Relaxed structures: P-6m2 WC(10-10) on P-3m1 SrZn2P2(10-11)

8 cells of WC(10-10) on 2 of SrZn2P2(10-11), with [1-213] along [1-210]; the film is strained by +0.8% and −3.0% in the plane and +0.7% along its normal. The learned potential PET-MAD placed the film on the substrate, for up to three pairs of terminations. DFT then relaxed up to 6 Å on each side of the interface, with the rest of the substrate held and the rest of the film rigid, and the same atoms of each slab alone.

The interface (40 C, 28 P, 14 Sr, 40 W and 28 Zn atoms), relaxed in r2SCAN+rVV10:
150
Lattice="4.0681 0 0 0 15.8147 0 0 0 46.08" pbc="T T F"
Zn 4.067 2.962 6.503
Zn 2.033 10.869 6.503
P 2.033 4.123 6.684
P 4.067 12.03 6.684
Sr 4.064 6.363 6.834
Sr 2.03 14.27 6.834
P 4.064 0.695 7.047
P 2.03 8.602 7.047
Zn 2.031 1.736 7.93
Zn 4.065 9.643 7.93
Zn 2.035 4.534 9.115
Zn 0.001 12.442 9.115
P 4.067 5.69 9.836
P 2.033 13.597 9.836
Sr 4.065 0.041 10.057
Sr 2.031 7.949 10.057
P 2.031 2.311 10.265
P 4.066 10.218 10.265
Zn 0 3.449 10.975
Zn 2.034 11.357 10.975
Zn 0 6.146 12.256
Zn 2.034 14.053 12.256
P 2.034 7.266 13.01
P 0 15.174 13.01
Sr 2.034 1.629 13.192
Sr 0 9.536 13.192
P 0 3.899 13.374
P 2.034 11.806 13.374
Zn 2.034 5.019 14.129
Zn 0 12.927 14.129
Zn 2.034 7.715 15.41
Zn 0 15.623 15.41
P 2.034 0.928 16.164
P 0 8.836 16.164
Sr 0 3.198 16.346
Sr 2.034 11.106 16.346
P 2.034 5.468 16.528
P 0 13.376 16.528
Zn 0 6.589 17.282
Zn 2.034 14.496 17.282
Zn 2.034 1.378 18.564
Zn 0 9.285 18.564
P 0 2.498 19.318
P 2.034 10.405 19.318
Sr 2.034 4.768 19.5
Sr 0 12.675 19.5
P 0 7.038 19.682
P 2.034 14.945 19.682
Zn 0 0.251 20.437
Zn 2.034 8.158 20.437
Zn 0.003 2.916 21.727
Zn 2.033 10.825 21.726
P 2.033 4.051 22.411
P 0.004 11.96 22.409
Sr 4.062 6.327 22.703
Sr 2.043 14.235 22.707
P 0.018 0.699 22.897
P 2.021 8.606 22.896
Zn 2.059 1.826 23.589
Zn 4.047 9.737 23.586
Zn 2.021 4.469 24.828
Zn 0.015 12.38 24.826
P 4.05 5.54 25.59
P 2.056 13.446 25.593
P 2.033 2.272 25.979
P 0.011 10.185 25.974
Sr 2.041 7.813 26.167
Sr 0.003 15.709 26.183
Zn 0.055 3.443 26.806
Zn 1.987 11.351 26.808
C 1.019 0.519 28.737
C 3.066 2.521 28.687
C 0.993 4.471 28.709
C 3.019 6.485 28.723
C 0.995 8.424 28.732
C 3.019 10.425 28.694
C 1.025 12.384 28.721
C 3.07 14.393 28.733
W 3.025 0.528 29.425
W 0.994 2.5 29.401
W 3.02 4.5 29.395
W 1.008 6.464 29.405
W 3.054 8.433 29.426
W 1.023 10.412 29.399
W 3.066 12.405 29.404
W 1.013 14.369 29.408
C 4.063 1.527 31.11
C 2.024 3.498 31.099
C 4.053 5.474 31.103
C 2.019 7.449 31.115
C 4.059 9.432 31.108
C 2.027 11.403 31.106
C 4.065 13.38 31.11
C 2.03 15.36 31.12
W 2.028 1.522 31.959
W 4.059 3.498 31.952
W 2.023 5.474 31.954
W 4.054 7.453 31.958
W 2.021 9.432 31.956
W 4.06 11.407 31.952
W 2.029 13.38 31.956
W 4.064 15.357 31.955
C 1.009 0.532 33.639
C 3.043 2.509 33.639
C 1.009 4.486 33.639
C 3.043 6.462 33.639
C 1.009 8.439 33.639
C 3.043 10.416 33.639
C 1.009 12.393 33.639
C 3.043 14.37 33.639
W 3.042 0.534 34.492
W 1.008 2.511 34.492
W 3.042 4.488 34.492
W 1.008 6.465 34.492
W 3.042 8.442 34.492
W 1.008 10.419 34.492
W 3.042 12.396 34.492
W 1.008 14.372 34.492
C 4.055 1.521 36.169
C 2.021 3.498 36.169
C 4.055 5.474 36.169
C 2.021 7.451 36.169
C 4.055 9.428 36.169
C 2.021 11.405 36.169
C 4.055 13.382 36.169
C 2.021 15.358 36.169
W 2.023 1.523 37.035
W 4.058 3.5 37.035
W 2.023 5.477 37.035
W 4.058 7.454 37.035
W 2.023 9.43 37.035
W 4.058 11.407 37.035
W 2.023 13.384 37.035
W 4.058 15.361 37.035
C 1.005 0.534 38.737
C 3.039 2.511 38.737
C 1.005 4.487 38.737
C 3.039 6.464 38.737
C 1.005 8.441 38.737
C 3.039 10.418 38.737
C 1.005 12.395 38.737
C 3.039 14.372 38.737
W 3.041 0.535 39.491
W 1.007 2.512 39.491
W 3.041 4.489 39.491
W 1.007 6.466 39.491
W 3.041 8.443 39.491
W 1.007 10.42 39.491
W 3.041 12.396 39.491
W 1.007 14.373 39.491

The strained slab of P-6m2 WC(10-10) alone (40 C and 40 W atoms), relaxed in r2SCAN+rVV10:
80
Lattice="4.0681 0 0 0 15.8147 0 0 0 24" pbc="T T F"
C 1.007 0.535 6.641
C 3.041 2.512 6.641
C 1.007 4.489 6.641
C 3.041 6.466 6.641
C 1.007 8.442 6.641
C 3.041 10.419 6.641
C 1.007 12.396 6.641
C 3.041 14.373 6.641
W 3.041 0.535 7.267
W 1.007 2.512 7.267
W 3.041 4.489 7.267
W 1.007 6.466 7.267
W 3.041 8.442 7.267
W 1.007 10.419 7.267
W 3.041 12.396 7.267
W 1.007 14.373 7.267
C 4.058 1.523 8.979
C 2.024 3.5 8.979
C 4.058 5.477 8.979
C 2.024 7.454 8.979
C 4.058 9.431 8.979
C 2.024 11.407 8.979
C 4.058 13.384 8.979
C 2.024 15.361 8.979
W 2.024 1.523 9.821
W 4.058 3.5 9.821
W 2.024 5.477 9.821
W 4.058 7.454 9.821
W 2.024 9.431 9.821
W 4.058 11.407 9.821
W 2.024 13.384 9.821
W 4.058 15.361 9.821
C 1.008 0.534 11.505
C 3.042 2.511 11.505
C 1.008 4.487 11.505
C 3.042 6.464 11.505
C 1.008 8.441 11.505
C 3.042 10.418 11.505
C 1.008 12.395 11.505
C 3.042 14.372 11.505
W 3.04 0.536 12.358
W 1.006 2.513 12.358
W 3.04 4.49 12.358
W 1.006 6.467 12.358
W 3.04 8.444 12.358
W 1.006 10.421 12.358
W 3.04 12.398 12.358
W 1.006 14.374 12.358
C 4.053 1.523 14.035
C 2.019 3.499 14.035
C 4.053 5.476 14.035
C 2.019 7.453 14.035
C 4.053 9.43 14.035
C 2.019 11.407 14.035
C 4.053 13.384 14.035
C 2.019 15.361 14.035
W 2.022 1.525 14.901
W 4.056 3.502 14.901
W 2.022 5.479 14.901
W 4.056 7.455 14.901
W 2.022 9.432 14.901
W 4.056 11.409 14.901
W 2.022 13.386 14.901
W 4.056 15.363 14.901
C 1.003 0.536 16.603
C 3.037 2.513 16.603
C 1.003 4.489 16.603
C 3.037 6.466 16.603
C 1.003 8.443 16.603
C 3.037 10.42 16.603
C 1.003 12.397 16.603
C 3.037 14.374 16.603
W 3.039 0.537 17.357
W 1.005 2.514 17.357
W 3.039 4.491 17.357
W 1.005 6.468 17.357
W 3.039 8.445 17.357
W 1.005 10.422 17.357
W 3.039 12.399 17.357
W 1.005 14.375 17.357
